Relaxed surfaces of Cs5Rb10SbAs9Cu15O40 (Cm)

Miller indices refer to the conventional cell with roughly a = 10.7 Å, b = 30.8 Å, c = 9.6 Å, beta = 111.9°. A slab's termination, or an adsorbate's site, needn't be the most stable one. Unless it was free, the lattice is the bulk crystal's, which may come from another functional.

A (010) slab (9 As, 5 Cs, 15 Cu, 40 O, 10 Rb and 1 Sb atoms), relaxed in r2SCAN:
80
Lattice="9.5661 0 0 -3.9738 9.9144 0 0 0 31.7742" pbc="T T F"
O 4.894 6.853 8.294
O 0.195 2.567 8.62
Cu 8.723 1.071 8.98
O 2.68 3.58 9.425
Rb 5.27 4.346 9.51
Rb 0.445 5.616 9.53
As 4.08 7.546 9.543
O 2.43 7.398 9.66
O 4.41 9.286 9.731
As 1.49 2.484 9.759
O 2.105 0.892 9.969
Cs 0.903 9.9 9.961
Cu -3.281 9.581 10.05
O 4.754 6.955 11.047
O 6.827 1.945 11.339
O 0.783 2.949 11.272
Cu 6.519 7.382 11.268
O -1.28 7.9 11.28
Cu -0.981 2.48 11.367
O 4.392 1.975 12.636
As 5.948 2.512 12.704
O 5.976 4.225 12.692
Cu -1.92 4.973 12.711
As -0.418 7.506 12.718
O 1.041 8.271 12.743
Rb 3.583 9.133 12.659
Cs 2.764 4.934 12.785
O -0.275 5.797 12.759
Rb 2.019 0.834 12.934
O 6.748 1.957 14.121
O -1.347 8.006 14.077
Cu 6.511 7.358 14.16
Cu 8.49 2.529 14.283
O 4.806 6.762 14.344
O 0.639 3.145 14.493
Cu 9.433 0.162 15.887
O 1.536 0.913 15.887
As 1.496 2.635 15.887
O 3.036 3.225 15.887
Rb 5.555 4.096 15.887
Rb -0.246 5.749 15.887
O 2.146 6.755 15.887
Sb 3.873 7.375 15.887
O 3.834 9.28 15.887
Cs 0.738 9.896 15.887
O 0.639 3.145 17.281
O 4.806 6.762 17.431
Cu 8.49 2.529 17.492
Cu 6.511 7.358 17.614
O 6.748 1.957 17.653
O -1.347 8.006 17.697
Rb 2.019 0.834 18.84
Cs 2.764 4.934 18.99
O -0.275 5.797 19.016
O 1.041 8.271 19.031
O 4.392 1.975 19.139
As 5.948 2.512 19.071
O 5.976 4.225 19.083
Cu -1.92 4.973 19.063
As -0.418 7.506 19.057
Rb 3.583 9.133 19.115
O 6.827 1.945 20.435
Cu -0.981 2.48 20.407
O 0.783 2.949 20.502
Cu 6.519 7.382 20.506
O -1.28 7.9 20.494
O 4.754 6.955 20.727
Cu -3.281 9.581 21.724
O 2.105 0.892 21.806
Cs 0.903 9.9 21.813
As 1.49 2.484 22.015
O 4.41 9.286 22.043
O 2.43 7.398 22.114
Rb 0.445 5.616 22.244
As 4.08 7.546 22.231
O 2.68 3.58 22.349
Rb 5.27 4.346 22.265
Cu 8.723 1.071 22.794
O 0.195 2.567 23.154
O 4.894 6.853 23.48

A (001) slab (18 As, 10 Cs, 30 Cu, 80 O, 20 Rb and 2 Sb atoms), relaxed in r2SCAN with the first 95 atoms held:
160
Lattice="10.6811 0 0 5.3405 15.4245 0 0 0 34.1856" pbc="T T F"
Cu 1.912 0 12.653
Cu 4.452 1.558 12.686
Cu 9.74 1.668 12.653
Cu 7.126 3.119 12.684
Cu 4.449 4.643 12.675
Cu 9.792 4.657 12.696
Cu 12.457 6.184 12.685
Cu 4.447 7.697 12.684
Cu 9.788 7.727 12.684
Cu 7.116 9.24 12.685
Cu 4.451 10.767 12.696
Cu 9.789 10.782 12.675
Cu 12.466 12.305 12.684
Cu 15.081 13.757 12.653
Cu 9.792 13.866 12.686
O 1.986 0 14.482
O 4.389 1.396 14.508
O 9.703 1.733 14.484
O 7.29 3.123 14.507
O 9.701 4.511 14.519
O 4.357 4.776 14.495
O 12.626 6.171 14.506
O 4.36 7.562 14.506
O 9.701 7.863 14.506
O 7.285 9.253 14.506
O 9.698 10.648 14.495
O 4.361 10.913 14.519
O 12.63 12.301 14.507
O 15.044 13.692 14.484
O 9.729 14.029 14.508
Rb 7.149 0 14.636
Rb 1.777 3.079 14.838
Rb 7.116 6.182 14.846
Rb 12.457 9.243 14.846
Rb 7.118 12.346 14.838
As 3.587 0 15.111
As 8.897 3.113 15.116
As 3.555 6.168 15.107
As 8.896 9.257 15.107
As 14.237 12.312 15.116
O 3.556 0 16.755
O 8.905 3.103 16.761
O 3.56 6.16 16.751
O 8.901 9.264 16.751
O 14.245 12.322 16.761
Cs 0.028 0 17.069
Cs 5.327 3.126 17.091
Cs 10.686 6.182 17.116
Cs 5.346 9.242 17.116
Cs 10.668 12.299 17.091
O 7.128 0 17.222
O 1.785 3.095 17.491
O 7.118 6.191 17.497
O 12.458 9.234 17.497
O 7.125 12.33 17.491
Sb 7.127 0 19.055
As 1.785 3.105 19.136
As 7.12 6.195 19.142
As 12.46 9.229 19.142
As 7.125 12.32 19.136
Rb 3.48 0 19.399
Rb 8.935 3.163 19.412
Rb 3.571 6.17 19.401
Rb 8.912 9.254 19.401
Rb 14.275 12.261 19.412
O 8.912 0 19.72
O 6.235 1.546 19.722
O 0.983 1.712 19.745
O 3.391 3.115 19.742
O 11.654 4.498 19.733
O 8.731 6.195 19.743
O 6.32 7.592 19.743
O 11.66 7.833 19.743
O 3.391 9.229 19.743
O 6.314 10.926 19.733
O 8.731 12.31 19.742
O 6.323 13.712 19.745
O 11.575 13.878 19.722
O 6.317 4.806 19.754
O 11.658 10.619 19.754
Cu 9.034 0 21.532
Cu 6.181 1.668 21.533
Cu 11.522 13.757 21.533
Cu 0.893 1.558 21.565
Cu 3.567 3.119 21.563
Cu 11.571 4.643 21.554
Cu 6.233 4.657 21.576
Cu 8.898 6.184 21.565
Cu 6.229 7.727 21.564
Cu 11.569 7.697 21.564
Cu 3.557 9.24 21.565
Cu 6.23 10.782 21.554
Cu 11.573 10.767 21.576
Cu 8.907 12.305 21.563
Cu 6.234 13.866 21.565
O 0.29 0 8.349
Cs 3.404 0 8.459
O 5.187 3.124 8.626
O 10.812 6.374 8.632
O 5.471 9.051 8.632
O 10.528 12.3 8.626
Rb 3.168 5.586 8.716
Rb 8.509 9.838 8.716
Rb 7.209 5.996 10.105
Rb 12.55 9.429 10.105
Sb 0.052 0 10.163
Rb 7.202 0 10.161
As 5.3 3.076 10.266
As 10.696 6.297 10.269
As 5.356 9.127 10.269
As 10.641 12.349 10.266
O 1.814 0 10.887
O 9.722 1.465 10.871
O 4.61 1.633 10.881
O 6.914 3.132 10.868
O 4.526 4.486 10.883
O 9.83 4.96 10.898
O 12.299 6.337 10.901
O 4.545 7.719 10.864
O 9.886 7.705 10.864
O 6.958 9.087 10.901
O 4.489 10.465 10.898
O 9.866 10.939 10.883
O 12.254 12.292 10.868
O 9.95 13.791 10.881
O 15.063 13.959 10.871
O 9.209 0 23.392
O 0.914 1.406 23.393
O 6.106 1.799 23.391
O 3.698 3.171 23.394
O 6.126 4.569 23.406
O 11.466 4.759 23.4
Rb 3.537 6.192 23.393
O 9.049 6.164 23.41
O 11.471 7.546 23.41
O 6.131 7.878 23.41
Rb 8.878 9.233 23.393
O 3.709 9.26 23.41
O 6.126 10.666 23.4
O 11.466 10.855 23.406
O 9.038 12.253 23.394
O 11.447 13.626 23.391
O 6.254 14.018 23.393
Rb 3.759 0 23.547
Rb 8.831 2.92 23.564
Rb 14.171 12.505 23.564
As 0.132 0 24.012
As 5.305 3.181 24.021
As 10.661 6.149 24.02
As 5.32 9.276 24.02
As 10.645 12.243 24.021
O 0.291 0 25.656
Cs 1.823 3.053 25.738
O 5.224 3.312 25.666
O 10.662 6.149 25.677
Cs 7.075 6.156 25.739
O 5.322 9.276 25.677
Cs 12.416 9.268 25.739
O 10.564 12.112 25.666
Cs 7.164 12.372 25.738

A (150) slab (18 As, 10 Cs, 30 Cu, 80 O, 20 Rb and 2 Sb atoms), relaxed in r2SCAN with the first 45 atoms held:
160
Lattice="9.5661 0 0 -0.3683 29.1934 0 0 0 27.2872" pbc="T T F"
As 1.233 16.707 12.347
As 5.207 5 12.395
As 3.204 10.876 12.385
As 8.804 22.526 12.37
As 6.817 28.367 12.367
O 6.731 5.531 12.713
O 4.742 11.371 12.693
O 2.757 17.227 12.683
O 0.762 23.045 12.702
O 8.341 28.894 12.686
Rb 1.599 0.541 13.221
Rb 7.224 12.146 13.175
Rb 5.206 18.121 13.167
Rb 3.218 23.897 13.22
Rb 9.18 6.36 13.301
O 6.498 15.236 13.277
O 4.492 21.071 13.431
O 2.512 26.922 13.428
O 0.905 3.538 13.479
O 8.474 9.383 13.473
Cu 8.199 15.83 13.504
Cu 6.214 21.656 13.625
Cu 4.236 27.497 13.627
Cu 2.628 4.125 13.669
Cu 0.631 9.968 13.656
O 2.346 10.58 13.844
O 0.346 16.414 13.79
O 7.938 22.23 13.825
O 5.96 28.075 13.827
O 4.353 4.707 13.859
Rb 1.437 13.533 14.039
Rb 5.618 1.89 14.074
Rb 3.623 7.737 14.058
Rb 9.216 19.408 14.068
Rb 7.237 25.257 14.053
O 3.845 14.334 14.537
O 8.079 2.724 14.604
O 6.083 8.573 14.596
O 2.109 20.26 14.58
O 0.131 26.101 14.568
As 0.039 3.243 14.932
As 7.61 9.087 14.928
Sb 5.548 14.912 14.896
As 3.636 20.785 14.894
As 1.657 26.625 14.889
O 6.935 18.686 8.598
O 4.939 24.478 8.636
O 3.399 1.377 8.766
O 9.193 12.789 8.828
Rb 5.512 4.786 8.912
Rb 1.739 16.918 8.902
Rb -0.254 22.71 8.924
Rb 7.413 28.583 8.949
Rb 3.846 11.185 9.017
O 6.375 11.933 9.122
O 0.692 0.31 9.22
O 4.251 17.724 9.299
O 2.239 23.577 9.349
Sb 0.06 6.484 9.463
O 7.841 5.854 9.56
As 7.856 12.395 9.734
As 5.78 18.278 9.702
As 3.784 24.088 9.746
As 2.187 0.83 9.757
O 0.863 5.267 10.806
O -0.055 7.975 10.766
O 8.381 11.137 10.835
O 7.545 13.742 10.811
O 6.435 17.073 10.801
O 5.526 19.633 10.793
O 4.425 22.872 10.84
O 3.561 25.447 10.841
O 2.444 28.739 10.776
O 1.884 2.097 10.93
Cs 4.703 14.694 10.914
Cs 2.687 20.486 11.002
Cs 0.762 26.291 10.974
Cs 8.598 2.981 11.078
Cs 6.656 8.629 11.068
Cu 1.484 8.794 11.14
Cu 0.592 11.452 11.094
Cu 9.124 14.599 11.083
Cu 8.192 17.386 11.103
Cu 7.115 20.442 11.107
Cu 6.184 23.183 11.135
Cu 5.152 26.255 11.132
Cu 4.198 29.034 11.116
Cu 3.484 2.909 11.212
Cu 2.574 5.581 11.174
O 6.319 0.331 11.445
O 2.329 12.014 11.439
O 1.251 15.278 11.397
O 0.38 17.88 11.423
O 8.819 21.087 11.434
O 6.851 26.919 11.448
O 5.21 3.528 11.509
O 4.315 6.134 11.47
O 3.198 9.422 11.462
O 7.936 23.692 11.452
Cs 6.633 5.502 15.797
Cs 2.485 17.325 15.825
O 4.458 19.609 15.831
O 3.515 22.234 15.796
O 2.458 25.436 15.818
O 1.597 28.078 15.803
Cs 8.28 28.64 15.807
O 0.782 1.996 15.868
O -0.046 4.641 15.925
O 8.451 7.911 15.872
O 7.538 10.506 15.893
O 5.331 16.491 15.964
Cs 0.679 23.146 15.982
O 6.321 13.61 16.055
Cu 2.532 2.319 16.214
Cu 0.655 8.317 16.182
Cs 4.04 11.213 16.214
Cu 9.168 11.291 16.207
Cu 6.94 17.246 16.267
Cu 5.056 23.034 16.339
Cu 4.173 25.723 16.334
O 4.291 2.726 16.548
O 3.927 6.332 16.493
O 2.416 8.603 16.545
O 0.93 14.863 16.539
Cu 3.69 4.515 16.621
O 1.169 12.144 16.562
O 8.614 17.938 16.554
O 8.674 20.632 16.6
Cu 7.341 21.921 16.631
O 6.773 23.724 16.584
O 5.937 26.221 16.616
O 5.999 0.63 16.686
Cu 9.2 16.152 16.675
Cu 5.288 27.994 16.707
Cu 1.134 5.517 17.026
Cu 5.841 19.662 17.014
Cu 2.722 28.888 16.983
Cu 7.799 13.646 17.11
As 3.172 7.442 17.575
As 1.04 13.515 17.604
As 5.082 1.646 17.713
As 8.614 19.313 17.688
As 6.814 25.109 17.666
O 8.348 25.658 17.834
Rb 8.699 2.792 18.28
O 1.946 6.524 18.339
Rb 6.875 8.966 18.327
O 3.831 0.686 18.356
O 9.094 13.435 18.399
O 7.053 19.321 18.369
O 4.315 8.204 18.491
O 2.411 13.613 18.521
Rb 4.734 14.855 18.481
Rb 2.578 20.965 18.541
O 2.575 23.622 18.527
O 0.38 19.219 18.636
Cu 4.202 24.159 18.622
O 6.045 2.538 18.697
Rb 1.33 25.95 18.674
O 5.908 24.778 19.032

A (20-1) slab (18 As, 10 Cs, 30 Cu, 80 O, 20 Rb and 2 Sb atoms), relaxed in r2SCAN with the first 45 atoms held:
160
Lattice="18.1128 0 0 9.0564 15.4245 0 0 0 27.2399" pbc="T T F"
As 1.688 0 12.323
As 10.744 3.113 12.354
As 19.79 6.168 12.353
As 10.734 9.257 12.353
As 19.8 12.312 12.354
O 3.295 0 12.677
O 12.358 3.103 12.67
O 21.404 6.16 12.672
O 12.347 9.264 12.672
O 21.414 12.322 12.67
O 15.26 0 13.245
Rb 14.963 3.163 13.162
Rb 5.892 6.17 13.182
Rb 14.948 9.254 13.182
Rb 24.02 12.261 13.162
Rb 5.871 0 13.272
O 6.191 3.115 13.426
O 15.248 6.195 13.427
O 6.191 9.229 13.427
O 15.247 12.31 13.426
Cu 17.061 0 13.481
Cu 8.01 3.119 13.612
Cu 17.067 6.184 13.621
Cu 8.01 9.24 13.621
Cu 17.067 12.305 13.612
O 0.756 0 13.769
O 9.83 3.123 13.81
O 18.885 6.171 13.814
O 9.829 9.253 13.814
O 18.887 12.301 13.81
Rb 9.929 0 13.973
Rb 19.177 3.079 14.043
Rb 10.128 6.182 14.047
Rb 19.185 9.243 14.047
Rb 10.121 12.346 14.043
O 12.46 0 14.502
O 3.667 3.095 14.558
O 12.729 6.191 14.567
O 21.785 9.234 14.567
O 12.724 12.33 14.558
Sb 14.257 0 14.864
As 5.28 3.105 14.882
As 14.342 6.195 14.888
As 23.398 9.229 14.888
As 14.336 12.32 14.882
Rb 2.017 0 8.664
O 14.3 3.22 8.709
O 5.175 6.59 8.651
O 14.232 8.834 8.651
O 23.357 12.205 8.709
O 17.18 3.034 8.758
O 8.123 12.391 8.758
Rb 11.675 3.142 9.014
O 7.907 5.639 8.964
Rb 20.661 6.184 9.005
Rb 11.604 9.241 9.005
O 16.963 9.785 8.964
Rb 20.732 12.283 9.014
Sb 6.318 0 9.232
O 4.468 0 9.553
As 15.678 3.124 9.611
As 6.42 6.149 9.645
As 15.476 9.276 9.645
As 24.734 12.301 9.611
Cu 18.473 2.613 10.029
Cu 9.417 12.811 10.029
Cu 8.984 4.956 10.3
Cu 18.04 10.469 10.3
Cu 6.783 3.224 10.536
Cu 15.84 12.201 10.536
O 6.864 1.381 10.599
O 5.91 4.839 10.64
O 14.967 10.586 10.64
O 15.921 14.043 10.599
O 15.554 1.755 10.667
O 15.785 4.48 10.673
O 6.755 7.436 10.744
O 15.811 7.988 10.744
O 6.729 10.944 10.673
O 24.611 13.67 10.667
Cu 8.623 1.517 11.019
Cu 17.68 13.907 11.019
Cu 17.535 4.777 11.127
Cu 8.522 7.728 11.085
Cu 17.578 7.696 11.085
Cu 8.478 10.648 11.127
Cs 13.094 0 11.242
Cs 13.314 6.236 11.21
Cs 22.371 9.188 11.21
Cu 17.189 1.221 11.35
O 1.112 1.365 11.38
O 10.395 1.709 11.406
O 10.399 4.487 11.374
O 19.367 4.771 11.416
O 19.392 7.517 11.365
O 10.336 7.908 11.365
O 10.311 10.654 11.416
O 19.456 10.937 11.374
O 19.451 13.715 11.406
O 10.169 14.059 11.38
Cu 26.245 14.204 11.35
Cs 3.816 2.963 11.508
Cs 12.872 12.462 11.508
O 5.719 1.697 15.751
O 5.713 4.477 15.803
O 14.795 4.819 15.805
O 14.793 7.571 15.808
O 5.736 7.853 15.808
O 23.852 10.605 15.805
O 14.77 10.947 15.803
O 14.775 13.727 15.751
O 14.758 1.5 15.916
O 23.814 13.925 15.916
Cu 7.526 4.602 16.138
Cu 16.612 4.709 16.13
Cu 16.62 7.626 16.103
Cu 7.564 7.798 16.103
Cu 7.556 10.715 16.13
Cu 16.582 10.823 16.138
Cu 16.588 1.441 16.18
Cu 7.5 1.555 16.233
O 18.419 1.635 16.235
O 9.362 13.789 16.235
Cu 16.556 13.87 16.233
Cu 25.644 13.984 16.18
Cs 11.728 3.167 16.274
Cs 20.799 6.152 16.285
Cs 11.743 9.272 16.285
Cs 20.784 12.257 16.274
Cs 2.832 0 16.392
O 9.337 7.571 16.381
O 18.394 7.853 16.381
O 9.3 1.363 16.523
O 18.374 4.37 16.471
O 9.29 4.854 16.454
O 18.346 10.57 16.454
O 9.317 11.054 16.471
O 18.357 14.062 16.523
As 18.471 2.914 17.431
As 9.414 12.511 17.431
As 9.732 0 17.499
As 9.558 6.236 17.507
As 18.615 9.188 17.507
O 11.365 0 17.794
O 11.198 6.219 17.86
O 20.254 9.206 17.86
O 16.971 2.706 18.161
O 1.838 2.885 18.175
O 10.895 12.539 18.175
O 7.914 12.719 18.161
Rb 13.819 6.261 18.332
Rb 22.876 9.164 18.332
O 5.242 0 18.502
Cu 6.954 0 18.473
Rb 14.092 0 18.475
Rb 4.542 2.626 18.532
Rb 13.598 12.798 18.532
O 8.383 6.312 18.657
O 17.44 9.112 18.657
O 8.741 0 18.876
